Relaxed surfaces of In7Sb7Na (P-3m1)

Miller indices refer to the conventional cell with roughly a = 4.6 Å, c = 55.2 Å. A slab's termination, or an adsorbate's site, needn't be the most stable one. Unless it was free, the lattice is the bulk crystal's, which may come from another functional.

A (0001) slab (14 In, 2 Na and 14 Sb atoms), relaxed in r2SCAN+rVV10:
30
Lattice="4.6156 0 0 -2.3078 3.9972 0 0 0 68.1846" pbc="T T F"
Na 0 2.665 7.32
Sb 2.308 1.332 8.855
In 0 0 10.004
Sb 0 0 12.817
In 2.308 1.332 13.768
Sb 2.308 1.332 16.587
In 0 0 17.547
Sb 0 0 20.366
In 2.308 1.332 21.327
Sb 2.308 1.332 24.146
In 0 0 25.108
Sb 0 0 27.926
In 2.308 1.332 28.889
Sb 2.308 1.332 31.707
In 0 0 32.687
In 0 0 35.498
Sb 0 2.665 36.477
In 0 2.665 39.296
Sb 0 0 40.259
In 0 0 43.077
Sb 0 2.665 44.039
In 0 2.665 46.858
Sb 0 0 47.819
In 0 0 50.637
Sb 0 2.665 51.598
In 0 2.665 54.416
Sb 0 0 55.368
In 0 0 58.18
Sb 0 2.665 59.33
Na 2.308 1.332 60.865

A (01-11) slab (42 In, 6 Na and 42 Sb atoms), relaxed in r2SCAN+rVV10:
90
Lattice="4.6156 0 0 -2.3078 55.4064 0 0 0 26.2664" pbc="T T F"
Sb 0 21.092 7.257
Sb 0 52.978 7.723
Sb 0 13.57 7.812
Na 2.308 28.763 7.914
In 0 23.68 8.143
Sb 0 45.451 8.239
Sb 0 6.055 8.337
Sb 2.308 25.312 8.532
In 0 16.182 8.61
In 2.308 20.522 8.83
Sb 0 37.91 8.759
In 0 50.505 8.881
In 0 8.666 9.141
Sb 2.308 17.677 9.241
In 2.308 53.731 9.229
In 2.308 13.029 9.398
In 0 42.971 9.391
Sb 0 30.059 9.503
In 0 1.124 9.677
In 2.308 46.228 9.726
Sb 2.308 49.113 9.717
Sb 2.308 10.17 9.764
In 2.308 5.485 9.919
Na 0 26.908 9.851
In 0 35.442 9.938
Sb 2.308 41.569 10.214
Sb 2.308 2.634 10.321
In 2.308 38.682 10.25
Sb 2.308 34.032 10.744
In 2.308 31.157 10.786
In 2.308 24.408 11.356
Sb 2.308 21.591 11.476
In 2.308 16.905 11.999
Sb 2.308 53.115 12.016
Sb 2.308 14.077 12.053
Na 0 28.886 12.332
In 2.308 50.301 12.326
In 2.308 9.372 12.513
Sb 2.308 45.57 12.496
Sb 2.308 6.547 12.56
Sb 0 25.561 12.636
In 2.308 42.762 12.822
In 0 20.784 12.899
Sb 2.308 38.014 13.022
In 2.308 1.7 13.052
Sb 0 17.969 13.244
In 0 54.283 13.215
In 0 13.221 13.444
In 2.308 35.199 13.367
Sb 2.308 30.422 13.631
Sb 0 49.436 13.706
Sb 0 10.413 13.77
In 0 46.611 13.754
In 0 5.682 13.94
Na 2.308 27.097 13.934
Sb 0 41.906 14.213
Sb 0 2.868 14.251
In 0 39.078 14.267
Sb 0 34.392 14.79
In 0 31.575 14.911
Sb 0 21.951 15.522
In 0 24.826 15.481
Sb 0 53.349 15.945
In 0 17.301 16.016
Sb 0 14.414 16.052
In 2.308 20.541 16.328
In 0 50.498 16.347
Na 2.308 29.075 16.416
Sb 0 6.87 16.549
In 0 9.755 16.54
Sb 0 45.813 16.502
In 2.308 54.859 16.589
Sb 2.308 25.924 16.763
In 2.308 13.012 16.876
In 0 42.954 16.868
In 0 2.253 17.038
Sb 0 38.306 17.025
In 2.308 47.317 17.125
In 2.308 5.478 17.386
In 0 35.461 17.437
Sb 2.308 18.073 17.507
Sb 0 30.671 17.734
In 2.308 39.801 17.656
Sb 2.308 49.929 17.93
Sb 2.308 10.532 18.027
In 2.308 32.303 18.124
Na 0 27.22 18.352
Sb 2.308 3.005 18.544
Sb 2.308 42.413 18.455
Sb 2.308 34.891 19.01

A (11-22) slab (70 In, 10 Na and 70 Sb atoms), relaxed in r2SCAN+rVV10 with the first 64 atoms held:
150
Lattice="7.9944 0 0 0 55.4544 0 0 0 28.2224" pbc="T T F"
Na 1.332 26.398 11.732
In 0 53.669 11.694
In 0 1.017 11.928
Na 6.662 28.288 11.89
Sb 2.665 1.988 12.01
Sb 1.332 29.755 12.013
In 3.997 30.893 12.108
In 2.665 4.796 12.244
Sb 0 5.754 12.324
Sb 3.997 33.691 12.342
In 1.332 34.638 12.421
In 0 8.561 12.559
Sb 2.665 9.52 12.639
Sb 1.332 37.444 12.655
In 3.997 38.401 12.735
In 2.665 12.328 12.873
Sb 0 13.286 12.953
Sb 3.997 41.208 12.969
In 1.332 42.166 13.049
In 0 16.093 13.188
Sb 2.665 17.05 13.268
Sb 1.332 44.974 13.284
In 3.997 45.933 13.364
In 2.665 19.856 13.502
Sb 0 20.803 13.581
Sb 3.997 48.74 13.599
In 1.332 49.698 13.679
In 0 23.601 13.815
Sb 2.665 24.739 13.91
Sb 1.332 52.506 13.913
Na 5.33 26.206 14.032
In 3.997 53.477 13.994
In 3.997 0.825 14.228
Na 2.665 28.096 14.19
Sb 6.662 1.796 14.309
Sb 5.33 29.563 14.313
In 0 30.701 14.408
In 6.662 4.604 14.544
Sb 3.997 5.562 14.624
Sb 0 33.499 14.641
In 5.33 34.446 14.72
In 3.997 8.369 14.858
Sb 6.662 9.328 14.938
Sb 5.33 37.252 14.955
In 0 38.209 15.035
In 6.662 12.136 15.173
Sb 3.997 13.094 15.253
Sb 0 41.016 15.269
In 5.33 41.974 15.349
In 3.997 15.901 15.487
Sb 6.662 16.858 15.567
Sb 5.33 44.782 15.584
In 0 45.741 15.664
In 6.662 19.664 15.802
Sb 3.997 20.611 15.881
Sb 0 48.548 15.898
In 5.33 49.506 15.978
In 3.997 23.409 16.115
Sb 6.662 24.547 16.21
Sb 5.33 52.314 16.213
Na 1.332 26.013 16.332
In 0 53.285 16.294
In 0 0.632 16.528
Na 6.662 27.904 16.49
Sb 7.642 6.211 7.5
Sb 2.788 9.857 7.801
Sb 1.232 2.072 7.884
Sb 7.819 13.623 8.135
In 1.878 4.775 8.358
Sb 2.816 17.389 8.432
In 0.369 8.665 8.526
Sb 7.845 21.165 8.735
In 2.223 12.367 8.833
In 0.419 16.138 9.15
Na 5.479 26.662 9.147
Sb 2.68 25.295 9.181
Na 2.446 28.573 9.288
In 3.63 1.162 9.412
In 2.238 19.898 9.465
Sb 6.811 2.155 9.564
Sb 5.229 29.893 9.689
In 0.504 23.654 9.754
In 6.66 4.989 9.895
Sb 0.197 33.958 9.888
Sb 3.94 5.898 9.97
In 3.886 8.749 10.175
Sb 5.124 37.771 10.189
In 2.81 53.957 10.349
Sb 6.572 9.737 10.397
In 6.707 12.564 10.523
In 7.444 31.36 10.496
Sb 0.209 41.538 10.503
Sb 4.019 13.508 10.675
In 5.811 35.142 10.736
In 3.926 16.339 10.821
Sb 5.124 45.303 10.819
Sb 6.62 17.287 10.994
In 7.525 38.906 11.048
In 6.706 20.132 11.13
Sb 0.27 49.042 11.099
Sb 4.007 21.089 11.302
In 3.902 23.944 11.393
In 5.8 42.668 11.362
Sb 6.64 24.924 11.55
Sb 5.293 52.713 11.467
In 7.548 46.414 11.646
In 5.796 50.032 11.911
In 2.198 4.27 16.311
In 0.446 7.888 16.577
Sb 1.354 29.377 16.673
Sb 2.701 1.589 16.756
In 4.092 30.358 16.83
In 2.194 11.634 16.861
Sb 3.988 33.213 16.92
Sb 7.725 5.259 17.123
In 1.288 34.169 17.093
In 0.47 15.396 17.174
Sb 1.375 37.015 17.228
Sb 2.87 8.999 17.403
In 4.069 37.963 17.401
In 2.183 19.16 17.486
Sb 3.976 40.794 17.548
Sb 7.785 12.764 17.719
In 0.55 22.942 17.727
In 1.287 41.737 17.699
Sb 1.422 44.565 17.825
In 5.185 0.345 17.873
Sb 2.87 16.531 18.033
In 4.109 45.553 18.047
Sb 7.797 20.344 18.335
Sb 4.054 48.404 18.252
In 1.334 49.313 18.328
Sb 2.766 24.409 18.534
In 7.491 30.648 18.468
Sb 1.183 52.147 18.659
In 5.757 34.404 18.757
In 4.365 53.14 18.811
Na 5.548 25.729 18.934
Sb 5.314 29.007 19.041
Na 2.515 27.64 19.076
In 7.576 38.163 19.073
In 5.772 41.934 19.389
Sb 0.15 33.137 19.487
In 7.625 45.637 19.696
Sb 5.179 36.913 19.791
In 6.117 49.527 19.864
Sb 0.175 40.679 20.088
Sb 6.762 52.23 20.339
Sb 5.206 44.445 20.421
Sb 0.352 48.091 20.722

A (10-10) slab (42 In, 6 Na and 42 Sb atoms), relaxed in r2SCAN+rVV10:
90
Lattice="4.6156 0 0 0 55.262 0 0 0 25.4792" pbc="T T F"
Na 0 27.104 7.12
Sb 0 30.147 7.211
Sb 0 52.846 7.201
Sb 0 37.825 7.33
Sb 0 45.338 7.3
Sb 2.308 21.245 8.147
Sb 2.308 6.034 8.248
Sb 2.308 13.614 8.167
In 0 50.319 8.236
In 0 35.273 8.32
In 0 42.795 8.305
In 2.308 30.952 8.622
In 2.308 53.512 8.747
In 2.308 46.006 8.836
In 2.308 38.47 8.87
Sb 2.308 33.817 9.042
Sb 2.308 41.352 9.046
Sb 2.308 48.886 8.996
In 2.308 16.171 9.135
In 2.308 8.602 9.191
In 2.308 1.025 9.332
In 2.308 23.693 9.376
In 0 12.957 9.712
In 0 20.493 9.651
In 0 5.373 9.793
Sb 0 25.328 9.804
Sb 0 10.074 9.892
Sb 0 17.625 9.862
Na 0 28.77 9.933
Sb 0 2.5 10.049
Na 2.308 26.764 11.338
Sb 2.308 30.03 11.515
Sb 2.308 52.746 11.497
Sb 2.308 37.631 11.599
Sb 2.308 45.192 11.568
In 2.308 34.797 11.725
In 2.308 42.369 11.722
In 2.308 49.919 11.666
Sb 0 13.835 12.424
Sb 0 21.366 12.373
Sb 0 6.287 12.486
In 0 9.113 12.59
In 0 16.662 12.567
In 0 24.173 12.624
In 0 1.414 12.724
In 0 53.848 12.755
In 0 31.089 12.855
In 0 38.6 12.912
In 0 46.149 12.889
Sb 0 48.975 12.993
Sb 0 33.896 13.107
Sb 0 41.427 13.056
In 2.308 5.343 13.813
In 2.308 12.893 13.758
In 2.308 20.465 13.754
Sb 2.308 10.07 13.912
Sb 2.308 17.631 13.88
Sb 2.308 2.516 13.983
Sb 2.308 25.232 13.964
Na 2.308 28.498 14.141
Sb 0 52.762 15.43
Na 0 26.492 15.546
Sb 0 37.637 15.618
Sb 0 45.188 15.588
Sb 0 29.934 15.675
In 0 49.889 15.686
In 0 34.769 15.828
In 0 42.305 15.767
In 2.308 31.569 16.103
In 2.308 54.237 16.148
In 2.308 39.091 16.345
In 2.308 46.66 16.288
Sb 2.308 13.91 16.434
Sb 2.308 21.445 16.438
Sb 2.308 6.376 16.484
In 2.308 9.256 16.643
In 2.308 16.792 16.609
In 2.308 1.75 16.732
In 2.308 24.31 16.857
In 0 4.943 17.243
In 0 12.467 17.174
In 0 19.989 17.159
Sb 2.308 49.228 17.232
Sb 2.308 34.017 17.332
Sb 2.308 41.648 17.312
Sb 0 17.437 18.149
Sb 0 9.924 18.179
Sb 0 2.416 18.278
Sb 0 25.115 18.268
Na 0 28.158 18.359

A (01-12) slab (42 In, 6 Na and 42 Sb atoms), relaxed in r2SCAN+rVV10 with the first 40 atoms held:
90
Lattice="4.6156 0 0 0 55.8373 0 0 0 28.6438" pbc="T T F"
In 2.308 12.815 11.836
In 2.308 31.444 11.834
In 2.308 50.502 11.769
In 0 1.391 12.143
Sb 2.308 10.027 12.24
Sb 2.308 45.811 12.448
In 0 54.446 12.545
In 2.308 5.336 12.918
In 2.308 24.393 12.854
In 2.308 43.022 12.852
Sb 0 49.741 13.226
Sb 2.308 2.547 13.322
Sb 2.308 21.614 13.256
Na 0 29.048 13.527
Sb 2.308 38.332 13.53
In 0 46.953 13.629
In 2.308 16.936 13.933
In 2.308 35.545 13.933
Sb 0 25.714 14.009
Sb 2.308 14.148 14.336
Sb 0 42.261 14.308
Sb 2.308 30.695 14.635
In 0 20.865 14.711
In 0 39.473 14.711
In 2.308 9.456 15.015
Sb 0 18.078 15.114
Na 2.308 27.361 15.117
Sb 0 53.863 15.322
Sb 2.308 6.669 15.418
Sb 0 34.796 15.388
In 0 51.074 15.726
In 0 13.388 15.792
In 0 32.016 15.79
In 2.308 1.963 16.099
Sb 0 10.599 16.196
Sb 0 46.383 16.404
In 2.308 55.018 16.501
In 0 24.965 16.81
In 0 43.594 16.808
In 0 5.908 16.874
Sb 0 52.729 6.997
Sb 0 45.385 8.15
In 0 50.263 8.285
In 2.308 53.069 8.617
Na 2.308 29.035 9.05
Sb 0 20.827 9.072
Sb 0 37.999 9.232
Sb 2.308 49.04 9.282
In 0 42.962 9.434
In 2.308 46.146 9.634
In 0 23.491 9.729
Sb 2.308 25.135 10.003
Sb 0 13.258 10.214
Sb 2.308 41.651 10.347
In 0 35.606 10.55
In 0 15.945 10.736
In 2.308 20.383 10.678
Sb 0 30.157 10.675
In 2.308 38.782 10.717
Sb 2.308 17.517 11.141
Na 0 26.952 11.077
Sb 0 5.788 11.298
Sb 2.308 34.25 11.39
Sb 2.308 53.273 11.385
In 0 8.47 11.79
In 2.308 47.94 16.854
Sb 0 3.136 17.259
Sb 0 22.16 17.254
Sb 2.308 50.622 17.346
Sb 0 38.892 17.503
Na 2.308 29.457 17.567
In 0 17.628 17.927
In 2.308 40.465 17.908
Sb 2.308 26.253 17.969
In 0 36.026 17.966
In 2.308 20.804 18.094
Sb 0 14.758 18.297
Sb 2.308 43.152 18.429
Sb 0 31.274 18.641
In 2.308 32.919 18.914
In 0 10.263 19.01
In 2.308 13.447 19.21
Sb 0 7.37 19.362
Sb 2.308 18.41 19.412
Na 0 27.375 19.594
Sb 2.308 35.583 19.572
In 0 3.341 20.027
In 2.308 6.147 20.359
Sb 2.308 11.024 20.493
Sb 2.308 3.681 21.647

A (01-12) slab (70 In, 10 Na and 70 Sb atoms), relaxed in r2SCAN+rVV10 with the first 40 atoms held:
150
Lattice="4.6156 0 0 0 55.8373 0 0 0 36.5558" pbc="T T F"
In 0 51.074 15.726
In 0 13.388 15.792
In 0 32.016 15.79
In 2.308 1.963 16.099
Sb 0 10.599 16.196
Sb 0 46.383 16.404
In 2.308 55.018 16.501
In 0 24.965 16.81
In 0 43.594 16.808
In 0 5.908 16.874
Sb 0 22.186 17.212
Sb 2.308 50.313 17.182
Sb 0 3.119 17.278
Na 2.308 29.621 17.483
Sb 0 38.904 17.486
In 2.308 47.526 17.585
In 0 17.509 17.889
In 0 36.117 17.889
Sb 2.308 26.287 17.965
Sb 0 14.721 18.292
Sb 2.308 42.833 18.264
Sb 0 31.267 18.591
In 2.308 21.437 18.667
In 2.308 40.046 18.667
In 0 10.028 18.971
Sb 2.308 18.65 19.07
Na 0 27.934 19.073
Sb 2.308 35.368 19.344
Sb 2.308 54.435 19.278
Sb 0 7.241 19.374
In 2.308 13.96 19.748
In 2.308 32.589 19.746
In 2.308 51.646 19.682
In 0 2.536 20.055
Sb 2.308 11.171 20.152
Sb 2.308 46.955 20.36
In 0 55.591 20.457
In 2.308 6.48 20.83
In 2.308 25.538 20.766
In 2.308 44.166 20.764
Sb 0 52.718 7.099
Sb 0 45.3 8.157
In 0 50.229 8.35
In 2.308 53.052 8.71
Sb 0 20.853 9.024
Na 2.308 28.528 9.035
Sb 0 37.829 9.233
Sb 2.308 48.983 9.317
In 0 42.886 9.467
In 2.308 46.074 9.632
In 0 23.505 9.711
Sb 2.308 25.162 9.936
Sb 0 13.376 10.125
Sb 2.308 41.563 10.379
Sb 0 29.979 10.503
In 2.308 20.414 10.635
In 0 35.441 10.579
In 0 16.05 10.691
In 2.308 38.676 10.675
Na 0 26.857 11.131
Sb 0 5.978 11.168
Sb 2.308 17.582 11.198
Sb 2.308 34.059 11.425
Sb 2.308 53.2 11.487
In 0 8.65 11.72
In 2.308 31.176 11.704
In 2.308 13.006 11.756
In 2.308 50.378 11.838
Sb 2.308 10.161 12.268
Sb 2.308 45.722 12.442
In 0 54.411 12.588
In 0 1.348 12.714
In 2.308 5.627 12.805
In 2.308 24.47 12.808
In 2.308 42.925 12.895
Sb 2.308 21.67 13.197
Sb 2.308 2.805 13.334
Sb 0 49.645 13.267
Na 0 29.096 13.428
Sb 2.308 38.267 13.49
In 0 46.84 13.624
In 2.308 35.467 13.92
In 2.308 16.973 13.993
Sb 0 25.729 14.016
Sb 0 42.192 14.343
Sb 2.308 14.169 14.351
Sb 2.308 30.712 14.629
In 0 20.94 14.664
In 0 39.379 14.696
In 2.308 9.473 15.04
Sb 0 18.143 15.135
Na 2.308 27.412 15.095
Sb 2.308 6.695 15.431
Sb 0 34.788 15.398
Sb 0 53.831 15.352
Sb 0 50.859 21.125
Sb 2.308 3.723 21.204
Sb 2.308 22.766 21.158
Sb 2.308 39.411 21.421
Na 0 30.142 21.461
In 0 48.081 21.516
In 2.308 18.175 21.86
Sb 0 26.842 21.927
In 2.308 36.614 21.892
Sb 2.308 15.362 22.212
Sb 0 43.385 22.205
Sb 2.308 31.825 22.54
In 0 22.088 22.636
In 0 40.581 22.563
In 2.308 10.714 22.932
Sb 0 19.288 23.066
Na 2.308 28.458 23.127
Sb 0 54.749 23.222
Sb 2.308 7.909 23.289
Sb 0 35.884 23.359
In 0 14.629 23.661
In 0 33.084 23.748
In 2.308 0.369 23.842
In 0 51.927 23.75
In 2.308 3.143 23.967
Sb 0 11.833 24.114
Sb 0 47.393 24.288
In 0 7.176 24.718
In 0 44.549 24.8
In 2.308 48.904 24.836
In 0 26.378 24.852
Sb 0 4.354 25.069
Sb 0 23.495 25.131
Na 2.308 30.698 25.425
Sb 0 39.972 25.358
Sb 2.308 51.576 25.388
In 0 18.878 25.881
In 0 37.14 25.921
In 2.308 41.504 25.864
In 2.308 22.114 25.977
Sb 2.308 27.575 26.052
Sb 0 15.992 26.177
Sb 2.308 44.179 26.431
Sb 0 32.392 26.62
In 2.308 34.05 26.845
In 0 11.48 26.924
In 2.308 14.668 27.089
Sb 0 8.571 27.239
Sb 2.308 19.725 27.323
Na 0 29.026 27.521
Sb 2.308 36.701 27.531
In 0 4.502 27.846
In 2.308 7.325 28.206
Sb 2.308 12.254 28.399
Sb 2.308 4.836 29.457

A (10-11) slab (42 In, 6 Na and 42 Sb atoms), relaxed in r2SCAN+rVV10:
90
Lattice="4.6156 0 0 2.3078 55.4064 0 0 0 26.5775" pbc="T T F"
Sb 4.616 5.89 7.633
Na 2.308 27.057 7.663
Sb 2.308 30.099 7.922
Sb 4.616 13.502 7.959
Sb 4.616 21.131 8.362
Sb 2.308 37.784 8.467
In 4.616 8.424 8.697
In 4.616 0.601 8.839
Sb 2.308 2.221 8.835
Sb 2.308 45.333 8.858
In 2.308 5.154 9.136
In 4.616 16.008 9.061
In 2.308 35.172 9.309
Sb 2.308 9.877 9.433
In 4.616 30.817 9.378
In 2.308 12.779 9.467
In 2.308 42.722 9.705
Sb 2.308 53.204 9.666
In 2.308 20.299 9.817
In 4.616 23.49 9.775
Sb 2.308 17.413 9.863
Sb 4.616 33.673 9.933
In 4.616 38.338 10.038
In 2.308 50.386 10.023
Sb 2.308 25.124 10.227
Sb 4.616 41.23 10.339
In 4.616 45.928 10.419
Na 2.308 28.562 10.562
Sb 4.616 48.854 10.639
In 4.616 53.81 11.287
In 2.308 1.184 11.599
Na 4.616 26.478 11.837
Sb 2.308 5.949 11.874
In 2.308 8.77 12.069
Sb 2.308 13.46 12.233
Sb 4.616 29.747 12.206
In 2.308 16.288 12.506
Sb 2.308 21.019 12.581
In 4.616 34.5 12.669
Sb 4.616 37.35 12.713
Sb 4.616 2.189 12.887
In 2.308 23.818 12.966
In 4.616 42.103 13.065
Sb 4.616 44.943 13.102
In 4.616 4.974 13.165
In 4.616 49.567 13.413
Sb 4.616 9.598 13.476
In 4.616 12.439 13.512
In 2.308 30.723 13.611
Sb 4.616 52.353 13.69
Sb 4.616 17.192 13.864
In 4.616 20.041 13.908
Sb 2.308 33.522 13.996
In 2.308 38.253 14.072
Sb 2.308 41.081 14.345
Sb 4.616 24.794 14.371
In 2.308 45.772 14.509
Na 4.616 28.063 14.74
Sb 2.308 48.592 14.704
In 2.308 53.357 14.978
In 4.616 0.731 15.291
Sb 4.616 5.688 15.938
Na 2.308 25.98 16.016
In 4.616 8.614 16.159
Sb 4.616 13.312 16.239
Sb 2.308 29.417 16.35
In 4.616 16.203 16.54
In 2.308 4.156 16.555
Sb 4.616 20.868 16.645
Sb 2.308 37.128 16.714
In 4.616 31.051 16.803
In 2.308 34.242 16.761
Sb 2.308 1.337 16.912
In 2.308 11.82 16.873
In 2.308 41.763 17.111
Sb 2.308 44.665 17.144
In 4.616 23.724 17.199
In 2.308 19.369 17.269
In 2.308 49.387 17.441
In 4.616 38.533 17.516
Sb 2.308 9.209 17.72
Sb 2.308 52.321 17.743
In 4.616 53.94 17.738
In 4.616 46.117 17.881
Sb 2.308 16.757 18.111
Sb 4.616 33.41 18.216
Sb 4.616 41.04 18.619
Sb 2.308 24.442 18.656
Na 2.308 27.484 18.914
Sb 4.616 48.651 18.945
